Relaxed structures from a DFT study of interstitial Li at the single Shockley stacking fault (4,2) on (0001) in SiC (P63mc)

They can include metastable forms and reference structures, such as a clean host or a free molecule. Learned potentials proposed many of the starting structures, and made any amorphous part.

A guest at one site (C144LiSi144, charge +1), relaxed in r2SCAN:
289
Lattice="9.2357 -5.3322 0 0 10.6644 0 -1.5393 -0.8887 30.214" pbc="T T T"
Si 4.619 -2.667 0.002
Si 7.697 -2.666 0.002
Si 0.001 0 0.001
Si 3.08 0 0.001
Si 6.158 0 0.001
Si 1.54 2.666 0.001
Si 4.619 2.666 0.001
Si 7.697 2.666 0.002
Si 0.001 5.332 0.002
Si 3.08 5.332 0.001
Si 6.158 5.332 0.002
Si 1.54 7.998 0.002
C 4.619 -2.667 1.894
C 7.697 -2.667 1.894
C 0.001 0 1.894
C 3.08 0 1.894
C 6.158 0 1.894
C 1.54 2.666 1.894
C 4.619 2.666 1.894
C 7.697 2.666 1.894
C 0.001 5.332 1.894
C 3.08 5.332 1.894
C 6.158 5.332 1.894
C 1.54 7.998 1.894
Si 6.158 -3.555 2.517
Si 1.54 -0.889 2.516
Si 4.619 -0.889 2.516
Si 7.697 -0.889 2.517
Si 0.001 1.777 2.516
Si 3.08 1.777 2.516
Si 6.158 1.777 2.517
Si 1.54 4.443 2.516
Si 4.619 4.443 2.517
Si 7.697 4.443 2.516
Si 0.001 7.109 2.517
Si 3.08 7.109 2.517
C 6.158 -3.555 4.406
C 1.54 -0.889 4.406
C 4.619 -0.889 4.406
C 7.697 -0.889 4.406
C 0.001 1.777 4.406
C 3.08 1.777 4.406
C 6.158 1.777 4.406
C 1.54 4.443 4.406
C 4.619 4.443 4.406
C 7.697 4.443 4.406
C 0.001 7.109 4.406
C 3.08 7.109 4.406
Si 7.697 -4.444 5.028
Si 3.08 -1.778 5.028
Si 6.158 -1.778 5.028
Si 1.54 0.888 5.028
Si 4.619 0.888 5.028
Si 7.697 0.888 5.028
Si 0.001 3.554 5.028
Si 3.079 3.554 5.028
Si 6.158 3.554 5.028
Si 1.54 6.22 5.028
Si 4.619 6.22 5.028
Si 0.001 8.887 5.028
C 7.697 -4.444 6.919
C 3.08 -1.778 6.919
C 6.158 -1.778 6.92
C 1.54 0.888 6.919
C 4.619 0.888 6.919
C 7.697 0.888 6.92
C 0.001 3.554 6.919
C 3.079 3.554 6.919
C 6.158 3.554 6.92
C 1.54 6.221 6.92
C 4.619 6.22 6.92
C 0.001 8.887 6.919
Si 4.619 -2.667 7.545
Si 7.698 -2.667 7.543
Si 0.001 -0.001 7.544
Si 3.079 -0.001 7.544
Si 6.158 0 7.545
Si 1.54 2.666 7.544
Si 4.618 2.665 7.543
Si 7.697 2.665 7.545
Si 0.001 5.332 7.545
Si 3.08 5.332 7.545
Si 6.158 5.332 7.545
Si 1.54 7.999 7.543
C 4.619 -2.667 9.444
C 7.7 -2.668 9.441
C 0.001 0 9.443
C 3.079 0 9.443
C 6.158 -0.001 9.444
C 1.54 2.665 9.443
C 4.616 2.664 9.441
C 7.697 2.665 9.444
C 0.001 5.332 9.444
C 3.079 5.332 9.444
C 6.158 5.331 9.444
C 1.54 8 9.441
Si 7.698 -4.444 10.059
Si 3.079 -1.777 10.059
Si 6.162 -1.78 10.056
Si 1.54 0.888 10.058
Si 4.618 0.888 10.059
Si 7.697 0.888 10.061
Si 0.001 3.554 10.059
Si 3.079 3.554 10.059
Si 6.154 3.552 10.056
Si 1.54 6.225 10.056
Si 4.619 6.22 10.061
Si 0.001 8.887 10.059
C 6.168 -1.784 11.949
C 6.148 3.549 11.949
C 1.54 6.232 11.949
C 7.698 -4.447 11.957
C 3.081 -1.776 11.957
C 1.54 0.888 11.954
C 4.617 0.885 11.957
C 7.697 0.888 11.957
C 0.004 3.555 11.957
C 3.076 3.555 11.957
C 4.619 6.22 11.957
C -0.001 8.889 11.957
Si 6.16 -3.559 12.577
Si 1.54 -0.886 12.574
Si 4.633 -0.898 12.553
Si 7.701 -0.889 12.577
Si 0.004 1.775 12.574
Si 3.077 1.775 12.574
Si 6.156 1.773 12.577
Si 4.614 4.443 12.577
Si 7.683 4.435 12.553
Si 1.54 4.46 12.553
Si -0.001 7.113 12.577
Si 3.082 7.113 12.577
C 4.679 -0.924 14.448
C 7.637 4.408 14.448
C 1.54 4.513 14.448
C 6.167 -3.566 14.472
C 1.54 -0.874 14.482
C 7.711 -0.892 14.472
C 0.014 1.769 14.482
C 3.066 1.769 14.482
C 6.148 1.766 14.472
C 4.604 4.44 14.472
C -0.004 7.123 14.472
C 3.084 7.123 14.472
Si 4.635 -2.688 15.104
Si 7.7 -2.668 15.107
Si -0.12 -0.07 15.05
Si 3.2 -0.07 15.05
Si 6.184 -0.004 15.104
Si 7.681 2.645 15.104
Si 4.616 2.664 15.107
Si 1.54 2.805 15.05
Si 6.132 5.328 15.104
Si -0.009 5.356 15.104
Si 3.09 5.356 15.104
Si 1.54 8.001 15.107
Li 1.54 0.888 15.741
C 4.62 -2.666 16.989
C 7.698 -2.667 16.992
C 0.012 0.006 16.981
C 3.069 0.006 16.981
C 6.158 -0.002 16.989
C 1.54 2.653 16.981
C 4.618 2.665 16.992
C 7.696 2.667 16.989
C 0.002 5.332 16.989
C 3.078 5.332 16.989
C 6.158 5.33 16.989
C 1.54 7.998 16.992
Si 7.695 -4.442 17.628
Si 3.079 -1.781 17.628
Si 6.159 -1.778 17.63
Si 4.621 0.89 17.628
Si 7.697 0.888 17.63
Si -0.002 3.556 17.628
Si 3.082 3.556 17.628
Si 6.157 3.554 17.63
Si 1.54 6.221 17.63
Si 4.619 6.22 17.63
Si 0.001 8.883 17.628
Si 1.54 0.888 17.778
C 7.699 -4.445 19.519
C 3.08 -1.775 19.519
C 6.159 -1.778 19.518
C 4.617 0.887 19.519
C 7.697 0.888 19.518
C 0.003 3.554 19.519
C 3.077 3.554 19.519
C 6.157 3.554 19.518
C 1.54 6.222 19.518
C 4.619 6.221 19.518
C 0 8.889 19.519
C 1.54 0.888 19.592
Si 4.621 -2.667 20.151
Si 7.697 -2.666 20.151
Si -0.016 -0.01 20.175
Si 3.097 -0.01 20.175
Si 6.16 -0.002 20.151
Si 1.54 2.686 20.175
Si 4.619 2.666 20.151
Si 7.695 2.665 20.151
Si 0.001 5.334 20.151
Si 3.079 5.334 20.151
Si 6.156 5.33 20.151
Si 1.54 7.998 20.151
C 4.619 -2.666 22.032
C 7.698 -2.667 22.032
C -0.003 -0.003 22.045
C 3.083 -0.003 22.045
C 6.158 -0.001 22.032
C 1.54 2.67 22.045
C 4.618 2.665 22.032
C 7.697 2.666 22.032
C 0.001 5.332 22.032
C 3.079 5.332 22.032
C 6.158 5.331 22.032
C 1.54 7.999 22.032
Si 6.158 -3.556 22.67
Si 1.54 -0.892 22.676
Si 4.623 -0.892 22.676
Si 7.698 -0.889 22.67
Si -0.001 1.778 22.676
Si 3.082 1.778 22.676
Si 6.158 1.776 22.67
Si 1.54 4.448 22.676
Si 4.618 4.444 22.67
Si 7.693 4.441 22.676
Si 0.001 7.11 22.67
Si 3.08 7.11 22.67
C 6.158 -3.556 24.558
C 1.54 -0.889 24.561
C 4.621 -0.89 24.561
C 7.698 -0.889 24.558
C 0.001 1.777 24.561
C 3.08 1.777 24.561
C 6.158 1.777 24.558
C 1.54 4.445 24.561
C 4.618 4.443 24.558
C 7.696 4.442 24.561
C 0.001 7.11 24.558
C 3.08 7.11 24.558
Si 4.619 -2.667 25.188
Si 7.697 -2.666 25.188
Si 0 -0.001 25.189
Si 3.08 -0.001 25.189
Si 6.159 0 25.188
Si 1.54 2.667 25.189
Si 4.62 2.666 25.188
Si 7.697 2.665 25.188
Si 0.001 5.333 25.188
Si 3.08 5.333 25.188
Si 6.157 5.332 25.188
Si 1.54 7.997 25.188
C 4.619 -2.667 27.071
C 7.697 -2.666 27.071
C 0.001 0 27.072
C 3.08 0 27.072
C 6.159 0 27.071
C 1.54 2.666 27.072
C 4.619 2.666 27.071
C 7.697 2.665 27.071
C 0.001 5.332 27.071
C 3.08 5.332 27.071
C 6.158 5.332 27.071
C 1.54 7.998 27.071
Si 7.697 -4.444 27.7
Si 3.08 -1.778 27.7
Si 6.158 -1.778 27.7
Si 1.54 0.888 27.7
Si 4.619 0.888 27.7
Si 7.697 0.888 27.7
Si 0.001 3.555 27.7
Si 3.08 3.555 27.7
Si 6.158 3.554 27.7
Si 1.54 6.22 27.7
Si 4.619 6.221 27.7
Si 0.001 8.886 27.7
C 7.697 -4.444 29.585
C 3.08 -1.778 29.585
C 6.158 -1.778 29.585
C 1.54 0.888 29.585
C 4.619 0.888 29.585
C 7.697 0.888 29.585
C 0.001 3.554 29.585
C 3.08 3.554 29.585
C 6.158 3.554 29.585
C 1.54 6.22 29.585
C 4.619 6.221 29.585
C 0.001 8.886 29.585

A guest at one site (C144LiSi144, charge +1), relaxed in r2SCAN:
289
Lattice="9.2357 -5.3322 0 0 10.6644 0 -1.5393 -0.8887 30.214" pbc="T T T"
Si 4.618 -2.665 0.007
Si 7.697 -2.666 0.007
Si 0 0 0.007
Si 3.079 -0.003 0.005
Si 6.157 -0.003 0.005
Si 1.537 2.668 0.005
Si 7.699 2.668 0.005
Si 0.001 5.332 0.007
Si 3.076 5.334 0.005
Si 6.16 5.334 0.005
Si 1.54 7.999 0.007
Si 4.618 2.666 0.155
C 4.618 -2.665 1.895
C 7.697 -2.666 1.895
C -0.001 0 1.895
C 3.079 0.003 1.896
C 6.158 0.003 1.896
C 1.542 2.665 1.896
C 7.695 2.665 1.896
C 0.002 5.332 1.895
C 3.081 5.332 1.896
C 6.155 5.332 1.896
C 1.54 7.998 1.895
C 4.618 2.666 1.97
Si 6.157 -3.552 2.528
Si 1.538 -0.889 2.528
Si 4.618 -0.889 2.529
Si 7.699 -0.889 2.528
Si -0.001 1.776 2.528
Si 1.54 4.444 2.529
Si 7.697 4.444 2.529
Si 0.002 7.108 2.528
Si 3.079 7.112 2.528
Si 3.062 1.768 2.553
Si 6.175 1.768 2.553
Si 4.618 4.464 2.553
C 6.157 -3.554 4.41
C 1.539 -0.889 4.41
C 4.618 -0.888 4.41
C 7.698 -0.889 4.41
C 0 1.777 4.41
C 3.075 1.775 4.424
C 6.162 1.775 4.424
C 1.54 4.443 4.41
C 4.618 4.448 4.424
C 7.696 4.443 4.41
C 0.001 7.109 4.41
C 3.079 7.11 4.41
Si 7.696 -4.443 5.043
Si 3.079 -1.777 5.043
Si 6.158 -1.777 5.043
Si 1.535 0.886 5.049
Si 4.618 0.886 5.049
Si 7.701 0.886 5.049
Si 0.001 3.554 5.043
Si 3.077 3.556 5.049
Si 6.16 3.556 5.049
Si 1.54 6.221 5.043
Si 4.618 6.226 5.049
Si 0 8.887 5.043
C 7.697 -4.443 6.925
C 3.079 -1.777 6.925
C 6.158 -1.777 6.925
C 1.538 0.888 6.928
C 4.618 0.888 6.928
C 7.699 0.888 6.928
C 0.001 3.555 6.925
C 3.079 3.555 6.928
C 6.158 3.555 6.928
C 1.54 6.221 6.925
C 4.618 6.223 6.928
C 0 8.887 6.925
Si 4.618 -2.664 7.562
Si 7.697 -2.666 7.56
Si -0.001 -0.001 7.562
Si 3.078 0 7.562
Si 6.158 0 7.562
Si 1.539 2.666 7.562
Si 4.618 2.666 7.562
Si 7.698 2.666 7.562
Si 0.002 5.332 7.562
Si 3.079 5.333 7.562
Si 6.158 5.333 7.562
Si 1.54 7.998 7.56
C 7.697 -2.666 9.45
C 1.54 7.998 9.45
C 4.618 -2.665 9.451
C 0 0 9.451
C 3.079 0 9.451
C 6.158 0 9.451
C 1.54 2.666 9.451
C 4.618 2.666 9.451
C 7.697 2.666 9.451
C 0.001 5.332 9.451
C 3.079 5.333 9.451
C 6.158 5.333 9.451
Si 7.697 -4.443 10.077
Si 3.079 -1.777 10.077
Si 6.158 -1.777 10.077
Si 1.539 0.889 10.077
Si 4.618 0.889 10.077
Si 7.697 0.889 10.077
Si 0 3.555 10.077
Si 3.079 3.555 10.077
Si 6.158 3.555 10.077
Si 1.54 6.221 10.077
Si 4.618 6.222 10.077
Si 0.001 8.887 10.077
C 7.697 -4.443 11.962
C 3.079 -1.777 11.962
C 6.158 -1.777 11.962
C 1.54 0.889 11.962
C 4.618 0.889 11.962
C 7.697 0.889 11.962
C 0 3.555 11.962
C 3.079 3.555 11.962
C 6.158 3.555 11.962
C 1.54 6.221 11.962
C 4.618 6.221 11.962
C 0.001 8.887 11.962
Si 6.158 -3.555 12.589
Si 1.54 -0.889 12.589
Si 4.618 -0.889 12.589
Si 7.697 -0.889 12.589
Si 0 1.778 12.589
Si 3.079 1.778 12.589
Si 6.158 1.778 12.589
Si 1.54 4.444 12.589
Si 4.618 4.444 12.589
Si 7.697 4.444 12.589
Si 0.001 7.11 12.589
Si 3.079 7.11 12.589
C 6.158 -3.555 14.477
C 1.54 -0.889 14.477
C 4.618 -0.889 14.477
C 7.697 -0.889 14.477
C 0 1.778 14.477
C 3.079 1.778 14.477
C 6.158 1.778 14.477
C 1.54 4.444 14.477
C 4.618 4.444 14.477
C 7.697 4.444 14.477
C 0 7.11 14.477
C 3.079 7.11 14.477
Si 4.618 -2.666 15.1
Si 7.697 -2.666 15.1
Si 0 0 15.1
Si 3.079 0 15.1
Si 6.157 0 15.1
Si 1.54 2.666 15.1
Si 4.618 2.666 15.1
Si 7.697 2.666 15.1
Si 0 5.332 15.1
Si 3.079 5.332 15.1
Si 6.158 5.332 15.1
Si 1.54 7.999 15.1
C 4.618 -2.666 16.99
C 7.697 -2.666 16.99
C 0 0 16.99
C 3.079 0 16.99
C 6.158 0 16.99
C 1.54 2.666 16.99
C 4.618 2.666 16.99
C 7.697 2.666 16.99
C 0.001 5.332 16.99
C 3.079 5.332 16.99
C 6.157 5.332 16.99
C 1.54 7.999 16.99
Si 7.697 -4.444 17.616
Si 3.079 -1.777 17.616
Si 6.158 -1.777 17.616
Si 1.54 0.889 17.617
Si 4.618 0.889 17.617
Si 7.697 0.889 17.616
Si 0.001 3.555 17.616
Si 3.079 3.555 17.617
Si 6.157 3.555 17.616
Si 1.54 6.221 17.616
Si 4.618 6.221 17.616
Si 0 8.887 17.616
C 7.697 -4.444 19.513
C 3.079 -1.777 19.513
C 6.158 -1.777 19.513
C 1.54 0.889 19.514
C 4.618 0.889 19.514
C 7.697 0.888 19.513
C 0.001 3.555 19.513
C 3.079 3.555 19.514
C 6.157 3.555 19.513
C 1.54 6.222 19.513
C 4.618 6.221 19.513
C 0 8.887 19.513
Si 4.619 -2.665 20.13
Si 7.697 -2.667 20.13
Si 0 0 20.131
Si 3.079 0 20.131
Si 6.158 0 20.131
Si 1.54 2.666 20.131
Si 4.618 2.666 20.131
Si 7.697 2.666 20.13
Si 0.001 5.333 20.13
Si 3.079 5.333 20.131
Si 6.157 5.333 20.13
Si 1.539 7.999 20.13
C 4.619 -2.665 22.023
C 7.697 -2.668 22.023
C -0.001 -0.001 22.025
C 3.079 0 22.025
C 6.159 -0.001 22.025
C 1.54 2.666 22.025
C 4.618 2.666 22.025
C 7.696 2.665 22.023
C 0.002 5.333 22.023
C 3.079 5.334 22.025
C 6.156 5.333 22.023
C 1.538 8 22.023
Si 6.157 -3.555 22.649
Si 1.54 -0.888 22.647
Si 4.618 -0.888 22.647
Si 7.701 -0.891 22.644
Si 0.001 1.777 22.647
Si 3.079 1.778 22.647
Si 6.157 1.777 22.647
Si 1.54 4.444 22.647
Si 4.618 4.444 22.647
Si 7.693 4.441 22.644
Si 0 7.11 22.649
Si 3.079 7.115 22.644
C 6.157 -3.555 24.55
C 7.707 -0.894 24.542
C 3.079 1.778 24.548
C 7.687 4.438 24.542
C 0 7.11 24.55
C 3.079 7.121 24.542
C 1.538 -0.886 24.55
C 4.62 -0.886 24.55
C 0.001 1.775 24.55
C 6.156 1.775 24.55
C 1.543 4.444 24.55
C 4.615 4.444 24.55
Si -0.014 -0.008 25.143
Si 6.172 -0.008 25.143
Si 3.079 5.349 25.143
Si 4.62 -2.662 25.168
Si 7.699 -2.67 25.167
Si 3.079 0.003 25.165
Si 1.542 2.665 25.165
Si 4.615 2.665 25.165
Si 7.695 2.663 25.168
Si 0.005 5.333 25.168
Si 6.153 5.333 25.168
Si 1.537 8.002 25.168
C -0.06 -0.034 27.038
C 6.218 -0.035 27.038
C 3.079 5.402 27.038
C 4.623 -2.652 27.063
C 7.706 -2.677 27.063
C 3.079 0.015 27.073
C 1.553 2.659 27.073
C 4.605 2.659 27.073
C 7.687 2.655 27.063
C 0.015 5.33 27.063
C 6.143 5.33 27.063
C 1.535 8.012 27.063
Si 1.419 0.819 27.641
Si 4.739 0.819 27.641
Si 3.079 3.694 27.641
Si 7.671 -4.447 27.694
Si 3.079 -1.774 27.698
Si 6.174 -1.798 27.694
Si 7.723 0.885 27.694
Si 0.003 3.553 27.698
Si 6.155 3.553 27.698
Si 1.53 6.246 27.694
Si 4.628 6.246 27.694
Si -0.016 8.866 27.694
Li 3.079 1.778 28.333
C 7.697 -4.445 29.58
C 3.079 -1.777 29.583
C 6.159 -1.776 29.58
C 1.551 0.895 29.572
C 4.607 0.895 29.572
C 7.697 0.887 29.58
C 3.079 3.542 29.572
C 0.001 3.555 29.583
C 6.157 3.555 29.583
C 1.541 6.222 29.58
C 4.617 6.222 29.58
C -0.001 8.888 29.58

A guest at one site (C144LiSi144, charge +1), relaxed in r2SCAN:
289
Lattice="9.2357 -5.3322 0 0 10.6644 0 -1.5393 -0.8887 30.214" pbc="T T T"
Si 7.697 -2.667 0.007
Si 0.002 0 0.009
Si 3.079 -0.001 0.009
Si 6.158 -0.001 0.009
Si 1.539 2.666 0.009
Si 4.618 2.666 0.009
Si 7.698 2.666 0.009
Si -0.001 5.332 0.009
Si 3.078 5.332 0.009
Si 6.158 5.332 0.009
Si 1.54 7.998 0.007
Si 4.618 7.996 0.009
C 4.618 -2.667 1.897
C 7.697 -2.667 1.896
C 0.001 0 1.897
C 3.079 -0.001 1.897
C 6.158 -0.001 1.897
C 1.54 2.666 1.897
C 4.618 2.666 1.898
C 7.697 2.666 1.897
C 0 5.332 1.897
C 3.079 5.332 1.897
C 6.158 5.332 1.897
C 1.54 7.998 1.896
Si 6.158 -3.555 2.524
Si 1.54 -0.889 2.524
Si 4.618 -0.89 2.524
Si 7.697 -0.889 2.524
Si 0.001 1.777 2.524
Si 3.079 1.777 2.524
Si 6.158 1.777 2.524
Si 1.54 4.443 2.524
Si 4.618 4.443 2.524
Si 7.697 4.443 2.524
Si 0.001 7.109 2.524
Si 3.079 7.109 2.524
C 6.158 -3.555 4.409
C 1.54 -0.889 4.409
C 4.618 -0.889 4.409
C 7.697 -0.889 4.409
C 0.001 1.777 4.409
C 3.079 1.777 4.409
C 6.158 1.777 4.409
C 1.54 4.443 4.409
C 4.618 4.443 4.409
C 7.697 4.443 4.409
C 0.001 7.109 4.409
C 3.079 7.109 4.409
Si 7.697 -4.444 5.035
Si 3.079 -1.778 5.035
Si 6.158 -1.778 5.035
Si 1.54 0.888 5.035
Si 4.618 0.888 5.035
Si 7.697 0.888 5.035
Si 0.001 3.554 5.035
Si 3.079 3.554 5.035
Si 6.158 3.554 5.035
Si 1.54 6.22 5.035
Si 4.618 6.22 5.035
Si 0.001 8.886 5.035
C 7.697 -4.444 6.922
C 3.079 -1.778 6.923
C 6.158 -1.778 6.923
C 1.54 0.888 6.922
C 4.618 0.888 6.922
C 7.697 0.888 6.922
C 0.001 3.554 6.923
C 3.079 3.554 6.922
C 6.158 3.554 6.922
C 1.54 6.22 6.923
C 4.618 6.22 6.922
C 0.001 8.886 6.922
Si 4.618 -2.667 7.551
Si 7.697 -2.667 7.551
Si 0.001 0 7.551
Si 3.079 -0.001 7.551
Si 6.157 0 7.551
Si 1.54 2.666 7.551
Si 4.618 2.666 7.551
Si 7.697 2.666 7.551
Si 0.001 5.332 7.551
Si 3.079 5.331 7.551
Si 6.158 5.332 7.551
Si 1.54 7.998 7.551
C 4.618 -2.667 9.446
C 7.697 -2.666 9.446
C 0.001 0 9.446
C 3.079 -0.001 9.447
C 6.157 0 9.446
C 1.54 2.666 9.447
C 4.618 2.666 9.447
C 7.697 2.666 9.446
C 0 5.332 9.446
C 3.079 5.331 9.446
C 6.158 5.332 9.446
C 1.54 7.998 9.446
Si 7.697 -4.444 10.065
Si 3.079 -1.778 10.066
Si 6.157 -1.778 10.065
Si 1.54 0.888 10.067
Si 4.618 0.888 10.067
Si 7.697 0.888 10.065
Si 0 3.554 10.066
Si 3.079 3.554 10.067
Si 6.158 3.554 10.066
Si 1.54 6.22 10.065
Si 4.618 6.22 10.065
Si 0.001 8.887 10.065
C 7.698 -4.444 11.957
C 3.079 -1.778 11.958
C 6.157 -1.778 11.957
C 1.54 0.888 11.959
C 4.618 0.888 11.959
C 7.696 0.888 11.957
C 0 3.554 11.958
C 3.079 3.554 11.959
C 6.158 3.554 11.958
C 1.54 6.22 11.957
C 4.618 6.22 11.957
C 0.001 8.887 11.957
Si 6.158 -3.555 12.575
Si 1.54 -0.889 12.579
Si 4.618 -0.889 12.579
Si 7.696 -0.889 12.577
Si 0.001 1.777 12.579
Si 3.079 1.777 12.581
Si 6.158 1.777 12.579
Si 1.54 4.443 12.579
Si 4.619 4.443 12.579
Si 7.698 4.443 12.577
Si 0.001 7.109 12.575
Si 3.079 7.108 12.577
C 6.158 -3.555 14.467
C 1.54 -0.89 14.474
C 4.618 -0.89 14.474
C 7.695 -0.888 14.472
C 0 1.777 14.474
C 3.079 1.777 14.478
C 6.158 1.777 14.474
C 1.539 4.443 14.474
C 4.619 4.443 14.474
C 7.699 4.444 14.472
C 0.001 7.109 14.467
C 3.079 7.107 14.472
Si 4.62 -2.669 15.087
Si 7.694 -2.667 15.087
Si 0.001 0 15.093
Si 3.079 -0.002 15.093
Si 6.157 0 15.093
Si 1.539 2.666 15.093
Si 4.62 2.666 15.093
Si 7.7 2.666 15.087
Si -0.001 5.334 15.087
Si 3.079 5.331 15.093
Si 6.159 5.334 15.087
Si 1.539 7.995 15.087
C 4.621 -2.673 16.98
C 7.691 -2.666 16.98
C 0.003 0.001 16.99
C 3.079 -0.006 16.994
C 6.156 0.001 16.99
C 1.536 2.668 16.994
C 4.623 2.668 16.994
C 7.704 2.666 16.98
C -0.003 5.337 16.98
C 3.079 5.329 16.99
C 6.162 5.337 16.98
C 1.537 7.992 16.98
Si 7.7 -4.44 17.611
Si 3.079 -1.797 17.589
Si 6.153 -1.778 17.611
Si 1.54 0.888 17.613
Si 4.619 0.888 17.613
Si 7.694 0.892 17.611
Si -0.015 3.564 17.589
Si 3.079 3.554 17.613
Si 6.174 3.564 17.589
Si 1.538 6.216 17.611
Si 4.621 6.216 17.611
Si 0.005 8.887 17.611
C 7.707 -4.432 19.511
C 3.079 -1.849 19.488
C 6.142 -1.776 19.511
C 1.553 0.896 19.524
C 4.606 0.896 19.524
C 7.687 0.9 19.511
C 3.079 3.539 19.524
C -0.061 3.59 19.488
C 6.219 3.59 19.488
C 1.534 6.206 19.511
C 4.624 6.206 19.511
C 0.016 8.889 19.511
Si 4.629 -2.692 20.142
Si 7.67 -2.663 20.142
Si 3.079 -0.14 20.086
Si 0.003 0.001 20.145
Si 6.155 0.001 20.145
Si 1.419 2.735 20.086
Si 4.739 2.735 20.086
Si 7.724 2.669 20.142
Si 3.079 5.329 20.145
Si -0.016 5.353 20.142
Si 6.175 5.353 20.142
Si 1.53 7.972 20.142
Li 3.079 1.777 20.779
C 4.617 -2.668 22.026
C 7.697 -2.665 22.026
C 0.001 0 22.029
C 3.079 0.012 22.017
C 6.158 0 22.029
C 1.551 2.659 22.017
C 4.608 2.659 22.017
C 7.697 2.667 22.026
C -0.001 5.331 22.026
C 3.079 5.332 22.029
C 6.159 5.331 22.026
C 1.541 7.997 22.026
Si 6.158 -3.555 22.669
Si 1.537 -0.891 22.666
Si 4.621 -0.89 22.666
Si 7.696 -0.889 22.668
Si -0.002 1.775 22.666
Si 6.16 1.775 22.666
Si 1.54 4.446 22.666
Si 4.618 4.446 22.666
Si 7.698 4.444 22.668
Si 0.001 7.109 22.669
Si 3.079 7.108 22.668
Si 3.079 1.777 22.815
C 6.158 -3.555 24.556
C 1.542 -0.888 24.556
C 4.616 -0.888 24.556
C 7.696 -0.889 24.556
C 0.002 1.779 24.556
C 3.079 1.777 24.63
C 6.156 1.779 24.556
C 1.539 4.441 24.556
C 4.619 4.441 24.556
C 7.698 4.444 24.556
C 0.001 7.109 24.556
C 3.079 7.108 24.556
Si 4.618 -2.669 25.189
Si 7.695 -2.665 25.189
Si 0.001 -0.001 25.189
Si 3.079 -0.02 25.213
Si 6.158 -0.001 25.189
Si 1.523 2.676 25.213
Si 4.636 2.676 25.213
Si 7.699 2.667 25.189
Si -0.001 5.333 25.189
Si 3.079 5.332 25.189
Si 6.16 5.333 25.189
Si 1.54 7.996 25.189
C 4.618 -2.667 27.071
C 7.697 -2.666 27.071
C 0.001 0 27.071
C 3.079 -0.005 27.084
C 6.157 0 27.071
C 1.536 2.668 27.084
C 4.622 2.668 27.084
C 7.697 2.666 27.071
C 0 5.332 27.071
C 3.079 5.331 27.071
C 6.158 5.332 27.071
C 1.54 7.997 27.071
Si 7.697 -4.443 27.703
Si 3.079 -1.783 27.71
Si 6.157 -1.778 27.703
Si 1.538 0.887 27.71
Si 4.621 0.887 27.71
Si 7.697 0.889 27.703
Si -0.004 3.557 27.71
Si 3.079 3.557 27.71
Si 6.162 3.557 27.71
Si 1.539 6.22 27.703
Si 4.619 6.22 27.703
Si 0.001 8.886 27.703
C 7.697 -4.444 29.586
C 3.079 -1.78 29.589
C 6.157 -1.778 29.586
C 1.539 0.888 29.589
C 4.619 0.888 29.589
C 7.697 0.888 29.586
C -0.001 3.555 29.589
C 3.079 3.555 29.589
C 6.159 3.555 29.589
C 1.54 6.22 29.586
C 4.619 6.22 29.586
C 0.001 8.887 29.586
